Relaxed structures: NaGaGeO4

In NaGaGeO4, every Na atom was replaced by Li or K. Each began in the structure of NaGaGeO4, and the atoms and the lattice relaxed within its symmetry.

NaGaGeO4 (I-4), relaxed in PBEsol (Quantum ESPRESSO):
{"group": "I-4", "cell": {"a": 5.122, "c": 7.636}, "sites": [["Ga", "2d", 0, 0.5, 0.75], ["Ge", "2b", 0, 0, 0.5], ["Na", "2a", 0, 0, 0], ["O", "8g", 0.1629, 0.2417, 0.6231]]}

NaGaGeO4 (I-4), relaxed in PBEsol+D3 (GPAW):
{"group": "I-4", "cell": {"a": 5.158, "c": 7.452}, "sites": [["Ga", "2d", 0, 0.5, 0.75], ["Ge", "2b", 0, 0, 0.5], ["Na", "2a", 0, 0, 0], ["O", "8g", 0.1736, 0.2362, 0.6253]]}

NaGaGeO4 (I-4), relaxed in PBEsol+D3(BJ) (SIESTA) (doubtful: it relaxed to a cell whose proportions differ from the given one's by over 8%):
{"group": "I-4", "cell": {"a": 5.172, "c": 7.101}, "sites": [["Ga", "2d", 0, 0.5, 0.75], ["Ge", "2b", 0, 0, 0.5], ["Na", "2a", 0, 0, 0], ["O", "8g", 0.1768, 0.2342, 0.6318]]}

LiGaGeO4 (I-4), relaxed in PBEsol+D3 (GPAW):
{"group": "I-4", "cell": {"a": 4.525, "c": 8.567}, "sites": [["Ga", "2d", 0, 0.5, 0.75], ["Ge", "2b", 0, 0, 0.5], ["Li", "2a", 0, 0, 0], ["O", "8g", 0.2116, 0.2486, 0.6157]]}

LiGaGeO4 (I-4), relaxed in r2SCAN (VASP):
{"group": "I-4", "cell": {"a": 4.526, "c": 8.509}, "sites": [["Ga", "2d", 0, 0.5, 0.75], ["Ge", "2b", 0, 0, 0.5], ["Li", "2a", 0, 0, 0], ["O", "8g", 0.2021, 0.2534, 0.6149]]}

KGaGeO4 (I-4), relaxed in PBEsol+D3 (GPAW):
{"group": "I-4", "cell": {"a": 5.51, "c": 7.321}, "sites": [["Ga", "2d", 0, 0.5, 0.75], ["Ge", "2b", 0, 0, 0.5], ["K", "2a", 0, 0, 0], ["O", "8g", 0.1395, 0.2315, 0.6319]]}

KGaGeO4 (I-4), relaxed in r2SCAN (VASP):
{"group": "I-4", "cell": {"a": 5.498, "c": 7.461}, "sites": [["Ga", "2d", 0, 0.5, 0.75], ["Ge", "2b", 0, 0, 0.5], ["K", "2a", 0, 0, 0], ["O", "8g", 0.1238, 0.236, 0.6296]]}

KGaGeO4 (I-4), relaxed in PBEsol+D3(BJ) (SIESTA):
{"group": "I-4", "cell": {"a": 5.491, "c": 7.069}, "sites": [["Ga", "2d", 0, 0.5, 0.75], ["Ge", "2b", 0, 0, 0.5], ["K", "2a", 0, 0, 0], ["O", "8g", 0.1441, 0.2305, 0.6375]]}
